Relaxed structures from a DFT study of Mn on Hf's site in HfO2 (P21/c)

They can include metastable forms and reference structures, such as a clean host or a free molecule. Learned potentials proposed many of the starting structures, and made any amorphous part.

A periodic cell (Hf47MnO96, charge +1, net moment 4 μB), relaxed in HSE06:
144
Lattice="-4.2489 10.3633 -5.2169 4.2489 10.3633 5.2169 11.0918 -5.1816 -5.2374" pbc="T T T"
Hf 7.689 5.464 -8.925
O 6.189 6.828 -8.044
O 6.627 3.914 -7.721
O 6.888 9.19 -7.538
O 8.473 0.856 -7.03
O 8.436 6.027 -7.033
O 3.362 6.063 -7.044
O 8.459 11.203 -7.041
Hf 5.046 4.961 -6.738
Hf 5.078 10.118 -6.74
Hf 7.3 2.387 -6.32
Hf 7.325 7.527 -6.274
Hf 2.181 7.558 -6.305
O 9.023 -1.758 -5.995
O 3.911 3.471 -6.024
O 9.021 3.453 -6.04
O -1.207 8.649 -6.026
O 9.038 8.63 -6.028
O 3.894 8.653 -6.006
O 10.884 1.246 -5.365
O 5.744 6.411 -5.354
O 10.847 6.437 -5.357
O 0.63 11.625 -5.355
O 10.846 11.635 -5.355
O 10.735 -3.87 -5.34
O 5.76 1.233 -5.338
O 0.62 6.439 -5.332
O 5.741 11.601 -5.347
O 6.221 3.898 -5.105
O 1.099 9.11 -5.114
O 6.213 9.09 -5.1
O 11.222 -1.329 -4.996
O 8.084 1.668 -4.454
O 2.953 12.051 -4.456
Mn 9.655 -2.471 -4.405
O 2.938 6.884 -4.428
O 8.057 6.882 -4.41
O -2.184 12.073 -4.434
O 8.046 12.095 -4.427
Hf 9.772 2.801 -4.15
Hf 9.764 13.184 -4.161
Hf 4.66 2.788 -4.129
Hf -0.481 8.005 -4.133
Hf 4.643 7.984 -4.128
Hf 9.773 7.99 -4.146
Hf -0.46 13.174 -4.143
Hf 4.652 13.166 -4.141
Hf 12.004 0.235 -3.754
Hf 6.929 0.165 -3.736
Hf 1.756 5.398 -3.691
Hf 6.871 5.378 -3.697
Hf 11.98 5.391 -3.726
Hf 1.758 10.579 -3.703
Hf 6.877 10.582 -3.703
Hf 11.987 10.586 -3.711
Hf 6.876 15.762 -3.698
O 8.8 -1.037 -3.454
O 3.473 4.293 -3.409
O 8.582 4.282 -3.417
O -1.669 9.511 -3.418
O 3.467 9.478 -3.404
O 8.597 9.5 -3.428
O 3.473 14.658 -3.413
O 8.6 14.705 -3.434
O 5.359 1.302 -2.755
O 10.428 1.334 -2.756
O 0.181 6.517 -2.721
O 5.312 6.508 -2.732
O 10.406 6.51 -2.739
O 0.185 11.697 -2.733
O 5.31 11.705 -2.726
O 10.431 11.728 -2.739
O 5.302 16.88 -2.731
O 5.807 -1.338 -2.514
O 5.782 3.83 -2.5
O 10.899 3.847 -2.515
O 0.659 9.035 -2.506
O 5.788 9.03 -2.5
O 10.902 9.029 -2.509
O 0.677 14.208 -2.501
O 5.799 14.225 -2.501
O 0.659 3.865 -2.444
O 7.659 0.831 -1.873
O 2.505 0.892 -1.811
O 7.618 6.038 -1.81
O 2.51 6.065 -1.816
O 12.711 6.052 -1.837
O 2.509 11.25 -1.826
O 7.621 11.242 -1.818
O 2.501 16.423 -1.817
Hf 4.22 -0.213 -1.536
Hf -0.899 4.98 -1.496
Hf 4.217 4.961 -1.529
Hf 9.331 4.951 -1.537
Hf -0.907 10.144 -1.538
Hf 4.223 10.151 -1.528
Hf 9.33 10.152 -1.537
Hf -0.882 15.328 -1.527
Hf 4.214 15.333 -1.524
Hf 1.305 2.381 -1.063
Hf 6.455 2.352 -1.112
Hf 11.541 2.369 -1.106
Hf 11.517 7.538 -1.122
Hf 1.338 7.572 -1.101
Hf 6.446 7.554 -1.094
Hf 1.327 12.737 -1.09
Hf 6.432 12.738 -1.087
Hf 1.325 17.928 -1.093
O 8.165 3.439 -0.821
O 13.265 3.449 -0.836
O 3.006 3.489 -0.79
O 8.176 8.638 -0.813
O 3.048 8.657 -0.804
O 3.037 13.838 -0.787
O 4.88 6.436 -0.119
O 10.022 6.429 -0.115
O 4.872 11.623 -0.109
O 5.357 3.911 0.096
O 10.464 3.918 0.103
O 0.235 9.102 0.105
O 5.365 9.109 0.107
O 10.492 9.084 0.1
O 0.244 14.297 0.115
O 5.348 14.283 0.127
O 0.226 19.521 0.107
O 2.082 6.918 0.794
O 7.193 6.894 0.791
O 12.353 6.92 0.766
O 2.067 12.078 0.796
O 7.195 12.071 0.785
O 2.063 17.266 0.801
Hf 3.801 7.995 1.08
Hf 8.898 7.989 1.084
Hf 3.774 13.171 1.096
Hf 6.009 5.393 1.514
Hf 6.006 10.585 1.525
O 2.632 4.325 1.792
O 2.609 9.496 1.8
O 7.726 9.491 1.803
O 2.593 14.654 1.849
O 4.441 6.517 2.493
O 4.439 11.704 2.509
O 4.917 9.034 2.717
Hf 3.331 10.149 3.682

A periodic cell (Hf47MnO96, charge +2, net moment 5 μB), relaxed in HSE06:
144
Lattice="-4.2489 10.3633 -5.2169 4.2489 10.3633 5.2169 11.0918 -5.1816 -5.2374" pbc="T T T"
Mn 7.763 5.196 -8.603
O 6.284 6.42 -8.104
O 6.761 3.892 -7.715
O 6.618 9.001 -7.721
O 8.451 5.992 -7.075
O 8.49 11.219 -7.051
O 8.478 0.849 -7.019
O 3.394 6.08 -7.047
Hf 5.072 4.971 -6.755
Hf 5.078 10.159 -6.743
Hf 7.327 2.361 -6.279
Hf 2.195 7.57 -6.313
Hf 7.307 7.573 -6.33
O 9.063 -1.76 -6.042
O 3.907 3.479 -6.017
O 9.042 3.456 -6.032
O 9.028 8.624 -6.044
O -1.207 8.657 -6.005
O 3.907 8.656 -6.027
O 10.655 -3.758 -5.553
O 10.844 6.433 -5.353
O 5.746 6.456 -5.397
O 10.87 11.679 -5.357
O 10.856 1.239 -5.344
O 5.74 1.254 -5.327
O 0.608 6.464 -5.33
O 0.595 11.633 -5.318
O 5.747 11.625 -5.341
O 6.217 3.926 -5.123
O 1.104 9.118 -5.112
O 6.232 9.106 -5.12
O 8.059 6.883 -4.463
O 8.055 1.719 -4.417
O 2.944 6.894 -4.436
O -2.36 11.867 -4.374
O 2.923 12.091 -4.419
O 8.072 12.093 -4.435
Hf 9.782 13.213 -4.157
Hf 9.738 -2.364 -4.115
Hf 4.65 2.805 -4.137
Hf 9.776 2.8 -4.135
Hf -0.465 7.982 -4.146
Hf 4.658 7.994 -4.146
Hf 9.761 7.994 -4.146
Hf -0.389 13.188 -4.108
Hf 4.655 13.174 -4.14
Hf 6.859 0.215 -3.698
Hf 11.987 0.202 -3.713
Hf 1.765 5.409 -3.712
Hf 6.882 5.394 -3.714
Hf 11.979 5.397 -3.717
Hf 1.768 10.579 -3.701
Hf 6.883 10.592 -3.707
Hf 11.979 10.591 -3.703
Hf 6.87 15.761 -3.707
O 8.582 -0.856 -3.425
O 3.454 4.283 -3.391
O 8.594 4.304 -3.423
O -1.727 9.518 -3.401
O 3.469 9.486 -3.418
O 8.595 9.495 -3.424
O 3.481 14.682 -3.413
O 8.594 14.657 -3.396
O 5.304 6.504 -2.752
O 5.297 1.336 -2.716
O 10.433 1.323 -2.733
O 0.193 6.515 -2.725
O 10.419 6.524 -2.738
O 0.167 11.696 -2.723
O 5.304 11.699 -2.734
O 10.431 11.753 -2.723
O 5.316 16.88 -2.726
O 5.783 -1.328 -2.506
O 5.782 3.848 -2.5
O 10.907 3.843 -2.512
O 0.671 3.855 -2.518
O 0.619 9.028 -2.516
O 5.785 9.03 -2.507
O 10.907 9.044 -2.51
O 0.678 14.208 -2.513
O 5.791 14.215 -2.506
O 2.488 0.886 -1.762
O 7.611 0.877 -1.812
O 2.499 6.04 -1.815
O 12.717 6.041 -1.838
O 7.623 6.065 -1.834
O 2.482 11.222 -1.807
O 7.622 11.248 -1.823
O 2.507 16.438 -1.814
Hf 4.222 -0.208 -1.524
Hf -0.893 4.975 -1.527
Hf 4.215 4.964 -1.535
Hf 9.334 4.965 -1.537
Hf -0.861 10.136 -1.498
Hf 4.218 10.146 -1.531
Hf 9.333 10.157 -1.534
Hf -0.888 15.335 -1.521
Hf 4.233 15.333 -1.534
Hf 1.319 2.428 -1.176
Hf 6.447 2.377 -1.096
Hf 11.562 2.368 -1.098
Hf 1.329 7.543 -1.087
Hf 6.449 7.561 -1.107
Hf 11.54 7.555 -1.103
Hf 1.329 12.738 -1.085
Hf 6.44 12.739 -1.097
Hf 1.362 17.913 -1.098
O 13.316 3.433 -0.832
O 8.153 3.47 -0.807
O 3.04 8.631 -0.814
O 8.157 8.662 -0.805
O 3.035 13.834 -0.819
O 3.023 3.433 -0.744
O 4.885 6.436 -0.136
O 9.985 6.439 -0.125
O 4.871 11.626 -0.131
O 0.27 3.892 0.127
O 5.342 3.924 0.122
O 10.48 3.923 0.097
O 0.254 9.097 0.111
O 5.346 9.11 0.115
O 10.477 9.105 0.098
O 0.227 14.316 0.108
O 5.349 14.305 0.095
O 0.199 19.782 0.245
O 2.086 6.857 0.787
O 7.189 6.911 0.788
O 12.287 6.906 0.792
O 2.059 12.093 0.797
O 7.178 12.078 0.802
O 2.052 17.302 0.819
Hf 3.788 7.971 1.071
Hf 8.904 7.996 1.075
Hf 3.775 13.179 1.055
Hf 6.026 5.414 1.506
Hf 6.006 10.573 1.51
O 2.565 4.198 1.836
O 2.606 9.477 1.787
O 7.715 9.494 1.82
O 2.613 14.695 1.796
O 4.44 6.491 2.478
O 4.448 11.706 2.461
O 4.914 9.012 2.746
Hf 3.329 10.122 3.654

A periodic cell (Hf47MnO96, charge -2, net moment 5 μB), relaxed in HSE06:
144
Lattice="-4.2489 10.3633 -5.2169 4.2489 10.3633 5.2169 11.0918 -5.1816 -5.2374" pbc="T T T"
Mn 7.786 5.351 -8.933
O 6.078 6.56 -7.885
O 6.579 3.77 -7.702
O 6.679 9.044 -7.735
O 8.48 0.871 -7.049
O 3.341 6.032 -7.025
O 8.481 11.246 -7.042
O 8.495 6.064 -6.938
Hf 5.119 4.981 -6.783
Hf 5.092 10.134 -6.763
Hf 7.293 2.372 -6.331
Hf 2.192 7.546 -6.309
Hf 7.304 7.526 -6.342
O 8.996 -1.696 -6.031
O 9.017 3.44 -6.031
O 3.91 3.465 -6.028
O -1.192 8.628 -6.039
O 3.911 8.633 -6.032
O 9.022 8.656 -6.035
O 10.763 -3.852 -5.438
O 10.85 1.263 -5.35
O 5.736 1.256 -5.348
O 0.641 6.416 -5.342
O 5.734 6.431 -5.311
O 10.864 6.447 -5.341
O 0.626 11.613 -5.339
O 5.733 11.623 -5.348
O 10.846 11.603 -5.349
O 6.226 3.928 -5.107
O 1.112 9.105 -5.115
O 6.211 9.117 -5.12
O 8.044 1.715 -4.418
O 2.932 6.91 -4.411
O 8.024 6.933 -4.391
O 2.932 12.084 -4.424
O 8.048 12.086 -4.432
O -2.187 12.151 -4.434
Hf 9.761 2.807 -4.154
Hf 9.76 7.983 -4.155
Hf 9.787 13.2 -4.151
Hf 9.805 -2.428 -4.14
Hf 4.657 2.815 -4.15
Hf -0.464 8 -4.125
Hf 4.659 7.988 -4.145
Hf -0.505 13.153 -4.148
Hf 4.647 13.167 -4.146
Hf 6.888 0.205 -3.702
Hf 11.983 0.219 -3.716
Hf 1.756 5.395 -3.694
Hf 6.869 5.404 -3.706
Hf 11.983 5.398 -3.717
Hf 1.75 10.571 -3.693
Hf 6.879 10.584 -3.717
Hf 11.987 10.578 -3.72
Hf 6.87 15.763 -3.703
O 8.598 -0.885 -3.42
O 3.483 4.321 -3.424
O 8.589 4.319 -3.43
O -1.548 9.465 -3.389
O 3.491 9.505 -3.427
O 8.592 9.498 -3.428
O 3.472 14.675 -3.427
O 8.566 14.675 -3.432
O 10.415 11.659 -2.753
O 5.313 1.334 -2.734
O 10.415 1.335 -2.74
O 0.192 6.516 -2.721
O 5.304 6.522 -2.719
O 10.405 6.508 -2.741
O 0.206 11.704 -2.72
O 5.313 11.699 -2.74
O 5.291 16.881 -2.735
O 5.788 -1.342 -2.506
O 0.669 3.846 -2.496
O 5.786 3.847 -2.505
O 10.891 3.846 -2.514
O 0.745 9.026 -2.49
O 5.793 9.028 -2.508
O 10.896 9.014 -2.515
O 0.673 14.219 -2.487
O 5.774 14.208 -2.506
O 2.509 0.863 -1.822
O 7.615 0.859 -1.809
O 7.605 6.039 -1.802
O 2.504 6.057 -1.808
O 12.712 6.054 -1.833
O 2.519 11.245 -1.815
O 7.615 11.229 -1.817
O 2.495 16.408 -1.81
Hf 4.218 -0.222 -1.529
Hf -0.897 4.956 -1.516
Hf 4.222 4.965 -1.525
Hf 9.333 4.967 -1.539
Hf -0.938 10.148 -1.549
Hf 9.338 10.148 -1.545
Hf 4.227 10.151 -1.539
Hf -0.896 15.329 -1.52
Hf 4.21 15.331 -1.53
Hf 1.324 2.349 -1.054
Hf 6.434 2.372 -1.093
Hf 11.555 2.379 -1.098
Hf 1.325 7.566 -1.089
Hf 6.437 7.555 -1.091
Hf 11.562 7.557 -1.098
Hf 1.321 12.736 -1.089
Hf 6.453 12.748 -1.097
Hf 1.308 17.945 -1.077
O 3.054 3.471 -0.83
O 8.157 3.452 -0.824
O 13.227 3.495 -0.815
O 3.057 8.647 -0.809
O 8.158 8.636 -0.822
O 3.047 13.823 -0.805
O 4.869 6.44 -0.112
O 9.977 6.44 -0.129
O 4.885 11.62 -0.132
O 0.2 19.425 0.045
O 0.238 3.945 0.111
O 5.361 3.927 0.102
O 10.452 3.93 0.101
O 0.235 9.106 0.115
O 5.362 9.108 0.097
O 10.459 9.111 0.099
O 0.248 14.282 0.116
O 5.358 14.279 0.111
O 2.068 6.916 0.804
O 7.176 6.905 0.799
O 12.279 6.91 0.793
O 2.082 12.074 0.796
O 7.19 12.087 0.791
O 2.07 17.256 0.794
Hf 3.786 7.999 1.084
Hf 8.9 7.986 1.072
Hf 3.795 13.166 1.086
Hf 5.995 5.393 1.526
Hf 6.011 10.582 1.51
O 2.629 4.349 1.795
O 2.608 9.493 1.806
O 7.735 9.496 1.789
O 2.611 14.663 1.808
O 4.438 6.533 2.498
O 4.453 11.687 2.464
O 4.933 9.039 2.693
Hf 3.365 10.158 3.712

A periodic cell (Hf47MnO96, charge +1, net moment 4 μB), relaxed in HSE06:
144
Lattice="-4.2489 10.3633 -5.2169 4.2489 10.3633 5.2169 11.0918 -5.1816 -5.2374" pbc="T T T"
Mn 7.847 5.303 -8.674
O 6.281 6.446 -8.082
O 6.767 3.904 -7.738
O 6.619 9.02 -7.714
O 8.479 6.015 -7.083
O 8.486 0.858 -7.026
O 3.401 6.079 -7.05
O 8.482 11.226 -7.039
Hf 5.106 4.975 -6.777
Hf 5.072 10.165 -6.739
Hf 7.328 2.377 -6.306
Hf 2.195 7.56 -6.31
Hf 7.309 7.572 -6.345
O 9.044 -1.75 -6.038
O 3.918 3.483 -6.032
O 9.04 3.461 -6.024
O 9.029 8.628 -6.05
O -1.202 8.652 -6.012
O 3.904 8.656 -6.023
O 10.616 -3.762 -5.542
O 10.849 6.438 -5.353
O 5.75 6.458 -5.395
O 10.874 11.687 -5.36
O 5.744 1.26 -5.34
O 10.853 1.257 -5.346
O 0.61 6.452 -5.33
O 0.599 11.615 -5.324
O 5.749 11.629 -5.338
O 6.223 3.931 -5.127
O 1.107 9.106 -5.107
O 6.23 9.109 -5.12
O 8.064 6.88 -4.473
O 8.051 1.722 -4.423
O 2.942 6.885 -4.429
O -2.388 11.918 -4.387
O 2.931 12.079 -4.423
O 8.079 12.104 -4.425
Hf 9.763 7.994 -4.151
Hf 9.814 13.237 -4.154
Hf 9.749 -2.353 -4.108
Hf 4.655 2.809 -4.149
Hf 9.771 2.801 -4.136
Hf -0.467 7.988 -4.14
Hf 4.658 7.991 -4.145
Hf -0.52 13.12 -4.105
Hf 4.652 13.175 -4.139
Hf 6.86 0.222 -3.702
Hf 11.979 0.212 -3.712
Hf 1.76 5.394 -3.699
Hf 6.881 5.398 -3.716
Hf 11.979 5.4 -3.716
Hf 1.762 10.579 -3.705
Hf 6.891 10.597 -3.712
Hf 11.987 10.593 -3.701
Hf 6.875 15.766 -3.703
O 8.578 -0.852 -3.417
O 3.457 4.277 -3.391
O 8.59 4.304 -3.419
O -1.694 9.512 -3.39
O 3.47 9.485 -3.418
O 8.597 9.493 -3.428
O 3.465 14.665 -3.404
O 8.597 14.667 -3.41
O 5.298 1.338 -2.726
O 10.424 1.33 -2.729
O 0.196 6.511 -2.724
O 5.303 6.502 -2.749
O 10.416 6.524 -2.74
O 0.168 11.675 -2.723
O 5.309 11.7 -2.734
O 10.434 11.749 -2.732
O 5.311 16.875 -2.724
O 5.784 -1.333 -2.505
O 0.669 3.83 -2.494
O 5.783 3.849 -2.498
O 10.905 3.846 -2.507
O 0.637 9.021 -2.509
O 5.786 9.028 -2.51
O 10.906 9.043 -2.508
O 0.65 14.187 -2.505
O 5.785 14.218 -2.504
O 2.512 0.881 -1.836
O 7.606 0.883 -1.811
O 2.498 6.031 -1.805
O 12.714 6.039 -1.835
O 7.626 6.068 -1.841
O 2.488 11.229 -1.811
O 7.623 11.242 -1.826
O 2.497 16.425 -1.816
Hf 4.222 -0.215 -1.533
Hf 4.209 4.943 -1.522
Hf -0.881 4.962 -1.519
Hf 9.332 4.963 -1.536
Hf -0.858 10.129 -1.502
Hf 4.222 10.146 -1.535
Hf 9.335 10.155 -1.534
Hf -0.889 15.34 -1.523
Hf 4.224 15.329 -1.529
Hf 1.333 2.349 -1.103
Hf 6.427 2.378 -1.084
Hf 11.568 2.373 -1.088
Hf 1.331 7.543 -1.087
Hf 6.444 7.554 -1.105
Hf 11.543 7.556 -1.099
Hf 1.329 12.741 -1.088
Hf 6.449 12.743 -1.102
Hf 1.363 17.916 -1.105
O 3.003 3.423 -0.754
O 13.316 3.438 -0.83
O 8.14 3.479 -0.798
O 3.044 8.632 -0.817
O 8.156 8.653 -0.811
O 3.036 13.832 -0.805
O 4.879 6.423 -0.136
O 9.984 6.436 -0.127
O 4.876 11.624 -0.129
O 0.233 3.926 0.131
O 5.299 3.895 0.128
O 10.474 3.926 0.101
O 0.255 9.102 0.114
O 5.349 9.102 0.104
O 10.468 9.107 0.099
O 0.228 14.319 0.113
O 5.352 14.296 0.103
O 0.222 19.783 0.203
O 2.08 6.874 0.791
O 7.183 6.885 0.784
O 12.279 6.919 0.799
O 2.063 12.09 0.803
O 7.195 12.073 0.774
O 2.058 17.296 0.81
Hf 3.791 7.971 1.068
Hf 8.897 7.983 1.072
Hf 3.784 13.173 1.077
Hf 5.998 5.379 1.503
Hf 6.017 10.578 1.5
O 2.575 4.259 1.829
O 2.603 9.473 1.785
O 7.718 9.476 1.804
O 2.615 14.688 1.802
O 4.438 6.489 2.475
O 4.447 11.682 2.473
O 4.917 9.003 2.727
Hf 3.336 10.118 3.648

A periodic cell (Hf47MnO96, net moment 3 μB), relaxed in HSE06:
144
Lattice="-4.2489 10.3633 -5.2169 4.2489 10.3633 5.2169 11.0918 -5.1816 -5.2374" pbc="T T T"
Hf 7.679 5.465 -8.921
O 6.145 6.673 -8.019
O 6.638 3.884 -7.729
O 6.813 9.191 -7.55
O 8.534 11.293 -7.057
O 8.476 0.851 -7.025
O 3.357 6.056 -7.044
O 8.449 6.066 -7.048
Hf 5.081 4.997 -6.76
Hf 5.139 10.089 -6.764
Hf 7.302 2.383 -6.321
Hf 2.192 7.561 -6.308
Hf 7.294 7.602 -6.341
O 9.015 -1.762 -5.995
O 3.921 3.478 -6.029
O 9.02 3.459 -6.041
O 3.905 8.644 -6.016
O 9.052 8.645 -6.031
O -1.204 8.651 -6.02
O 5.741 6.436 -5.356
O 10.852 6.44 -5.359
O 0.631 11.623 -5.356
O 10.858 11.642 -5.351
O 10.735 -3.865 -5.34
O 5.76 1.239 -5.344
O 10.866 1.236 -5.345
O 0.622 6.439 -5.331
O 5.757 11.595 -5.347
O 6.23 3.918 -5.117
O 1.102 9.11 -5.112
O 6.201 9.085 -5.064
O 11.216 -1.33 -5.042
O 8.077 1.685 -4.451
O 2.955 12.046 -4.462
Mn 9.634 -2.457 -4.4
O 2.936 6.887 -4.43
O 8.05 6.905 -4.432
O -2.187 12.074 -4.439
O 8.055 12.088 -4.426
Hf 9.759 7.993 -4.161
Hf 9.769 13.185 -4.155
Hf 4.67 2.797 -4.142
Hf 9.774 2.803 -4.148
Hf -0.475 8.007 -4.126
Hf 4.644 7.985 -4.128
Hf -0.462 13.174 -4.145
Hf 4.655 13.158 -4.148
Hf 6.944 0.16 -3.731
Hf 11.956 0.173 -3.684
Hf 1.76 5.401 -3.692
Hf 6.882 5.404 -3.719
Hf 11.978 5.394 -3.726
Hf 1.759 10.577 -3.7
Hf 6.873 10.582 -3.702
Hf 11.99 10.582 -3.709
Hf 6.878 15.754 -3.696
O 8.717 -1.032 -3.495
O 3.474 4.293 -3.412
O 8.588 4.297 -3.426
O -1.667 9.506 -3.413
O 3.464 9.477 -3.397
O 8.595 9.501 -3.423
O 3.476 14.652 -3.414
O 8.591 14.69 -3.429
O 5.347 1.303 -2.754
O 10.422 1.353 -2.74
O 0.181 6.512 -2.711
O 5.315 6.508 -2.734
O 10.403 6.511 -2.744
O 0.189 11.7 -2.736
O 5.31 11.705 -2.726
O 10.432 11.714 -2.739
O 5.303 16.878 -2.735
O 5.796 -1.341 -2.514
O 5.788 3.828 -2.508
O 0.666 3.864 -2.459
O 10.901 3.855 -2.511
O 0.66 9.033 -2.499
O 5.782 9.032 -2.483
O 10.901 9.027 -2.509
O 0.682 14.212 -2.505
O 5.8 14.223 -2.503
O 7.667 0.828 -1.884
O 2.5 0.888 -1.812
O 7.621 6.048 -1.819
O 2.517 6.067 -1.824
O 12.713 6.064 -1.845
O 7.622 11.242 -1.815
O 2.511 11.256 -1.826
O 2.511 16.425 -1.819
Hf 4.22 -0.21 -1.539
Hf 9.329 4.95 -1.541
Hf -0.889 4.976 -1.491
Hf 4.225 4.954 -1.534
Hf 4.22 10.148 -1.52
Hf -0.919 10.152 -1.542
Hf 9.332 10.151 -1.537
Hf -0.888 15.341 -1.529
Hf 4.22 15.334 -1.526
Hf 6.465 2.334 -1.128
Hf 1.299 2.385 -1.064
Hf 11.558 2.367 -1.106
Hf 11.506 7.536 -1.127
Hf 1.333 7.552 -1.078
Hf 6.441 7.553 -1.092
Hf 1.325 12.743 -1.091
Hf 6.45 12.746 -1.085
Hf 1.331 17.93 -1.091
O 8.165 3.439 -0.827
O 3.007 3.489 -0.791
O 13.256 3.486 -0.807
O 8.165 8.642 -0.81
O 3.036 8.657 -0.795
O 3.038 13.843 -0.787
O 4.879 6.431 -0.122
O 10.017 6.428 -0.119
O 4.878 11.623 -0.11
O 5.357 3.909 0.094
O 10.46 3.92 0.106
O 0.233 9.102 0.109
O 5.352 9.102 0.117
O 10.477 9.082 0.093
O 0.256 14.301 0.118
O 5.352 14.285 0.122
O 0.232 19.52 0.106
O 2.071 6.887 0.793
O 7.197 6.887 0.787
O 12.345 6.916 0.761
O 2.075 12.072 0.789
O 7.198 12.073 0.788
O 2.073 17.261 0.804
Hf 3.774 7.977 1.085
Hf 8.897 7.99 1.083
Hf 3.779 13.172 1.091
Hf 6.011 5.388 1.512
Hf 6.002 10.583 1.524
O 2.62 4.307 1.808
O 2.6 9.487 1.811
O 7.717 9.484 1.804
O 2.593 14.644 1.856
O 4.46 6.516 2.488
O 4.437 11.705 2.507
O 4.911 9.034 2.723
Hf 3.332 10.153 3.689

A periodic cell (Hf47MnO96, charge -1, net moment 4 μB), relaxed in HSE06:
144
Lattice="-4.2489 10.3633 -5.2169 4.2489 10.3633 5.2169 11.0918 -5.1816 -5.2374" pbc="T T T"
Hf 7.702 5.434 -8.949
O 6.164 6.605 -8.021
O 6.643 3.865 -7.732
O 6.765 9.163 -7.585
O 8.464 6.064 -7.056
O 8.516 11.273 -7.056
O 8.475 0.854 -7.024
O 3.358 6.053 -7.042
Hf 5.092 4.997 -6.774
Hf 5.087 10.111 -6.783
Hf 7.286 7.592 -6.358
Hf 7.301 2.379 -6.32
Hf 2.189 7.557 -6.309
O 9.004 -1.747 -6.015
O 3.917 3.479 -6.036
O 9.022 3.46 -6.045
O -1.206 8.644 -6.021
O 3.892 8.643 -6.01
O 9.043 8.64 -6.034
O 10.911 -4.015 -5.413
O 5.741 1.26 -5.356
O 5.735 6.446 -5.362
O 10.851 6.432 -5.353
O 10.847 1.228 -5.342
O 0.621 6.435 -5.334
O 0.627 11.619 -5.339
O 5.745 11.615 -5.344
O 10.856 11.608 -5.348
O 6.224 3.934 -5.123
O 1.101 9.107 -5.106
O 6.2 9.089 -5.074
Mn 9.656 -2.47 -4.351
O 8.041 1.741 -4.432
O 2.93 6.888 -4.425
O 8.046 6.904 -4.441
O -2.156 12.071 -4.425
O 2.934 12.081 -4.424
O 8.052 12.073 -4.435
Hf 9.756 7.987 -4.156
Hf 9.767 13.167 -4.151
Hf 4.667 2.801 -4.148
Hf 9.766 2.807 -4.146
Hf -0.469 7.995 -4.126
Hf 4.645 7.988 -4.135
Hf -0.464 13.175 -4.138
Hf 4.657 13.162 -4.149
Hf 6.933 0.187 -3.695
Hf 11.938 0.157 -3.692
Hf 1.753 5.396 -3.691
Hf 6.878 5.409 -3.722
Hf 11.983 5.393 -3.718
Hf 1.757 10.579 -3.698
Hf 6.866 10.576 -3.712
Hf 11.991 10.57 -3.706
Hf 6.882 15.765 -3.707
O 8.617 -0.851 -3.413
O 3.47 4.296 -3.415
O 8.592 4.314 -3.427
O -1.652 9.493 -3.415
O 3.469 9.488 -3.407
O 8.589 9.492 -3.422
O 3.479 14.666 -3.417
O 8.589 14.676 -3.433
O 5.306 1.332 -2.733
O 10.421 1.365 -2.737
O 0.186 6.511 -2.713
O 5.31 6.513 -2.738
O 10.414 6.515 -2.741
O 0.193 11.7 -2.725
O 5.306 11.698 -2.732
O 10.428 11.701 -2.741
O 5.303 16.879 -2.734
O 5.781 -1.338 -2.502
O 5.788 3.847 -2.511
O 0.666 3.85 -2.473
O 10.9 3.859 -2.51
O 0.665 9.029 -2.496
O 5.779 9.03 -2.488
O 10.896 9.027 -2.507
O 0.679 14.212 -2.499
O 5.792 14.214 -2.507
O 2.507 0.878 -1.826
O 7.617 0.882 -1.815
O 2.509 6.056 -1.819
O 7.619 6.059 -1.824
O 12.731 6.052 -1.838
O 2.503 11.238 -1.812
O 7.62 11.239 -1.823
O 2.51 16.415 -1.815
Hf 4.219 -0.209 -1.536
Hf -0.899 4.94 -1.481
Hf 4.217 4.956 -1.534
Hf 9.331 4.962 -1.538
Hf 4.217 10.145 -1.523
Hf 9.335 10.15 -1.533
Hf -0.916 10.151 -1.538
Hf -0.898 15.332 -1.528
Hf 4.222 15.328 -1.531
Hf 1.307 2.362 -1.071
Hf 6.439 2.368 -1.104
Hf 11.553 2.364 -1.109
Hf 1.319 7.543 -1.077
Hf 11.539 7.543 -1.107
Hf 6.438 7.555 -1.093
Hf 1.322 12.739 -1.087
Hf 6.453 12.743 -1.097
Hf 1.327 17.918 -1.083
O 3.031 3.474 -0.796
O 8.155 3.464 -0.815
O 13.263 3.468 -0.813
O 3.037 8.637 -0.81
O 8.153 8.649 -0.809
O 3.041 13.831 -0.8
O 4.875 6.433 -0.125
O 9.993 6.435 -0.123
O 4.881 11.621 -0.128
O 5.355 3.925 0.103
O 10.466 3.927 0.101
O 0.235 9.098 0.112
O 5.344 9.102 0.111
O 10.463 9.1 0.1
O 0.252 14.282 0.121
O 5.352 14.285 0.115
O 0.243 19.428 0.121
O 0.168 3.843 0.168
O 2.062 6.878 0.792
O 7.189 6.895 0.789
O 12.314 6.905 0.773
O 2.073 12.074 0.792
O 7.194 12.077 0.78
O 2.08 17.246 0.803
Hf 3.768 7.968 1.077
Hf 8.902 7.994 1.079
Hf 3.785 13.167 1.085
Hf 6.012 5.394 1.516
Hf 6.006 10.582 1.512
O 2.613 4.307 1.806
O 2.604 9.481 1.79
O 7.718 9.484 1.8
O 2.602 14.648 1.837
O 4.453 6.513 2.489
O 4.443 11.698 2.467
O 4.92 9.023 2.717
Hf 3.357 10.126 3.685
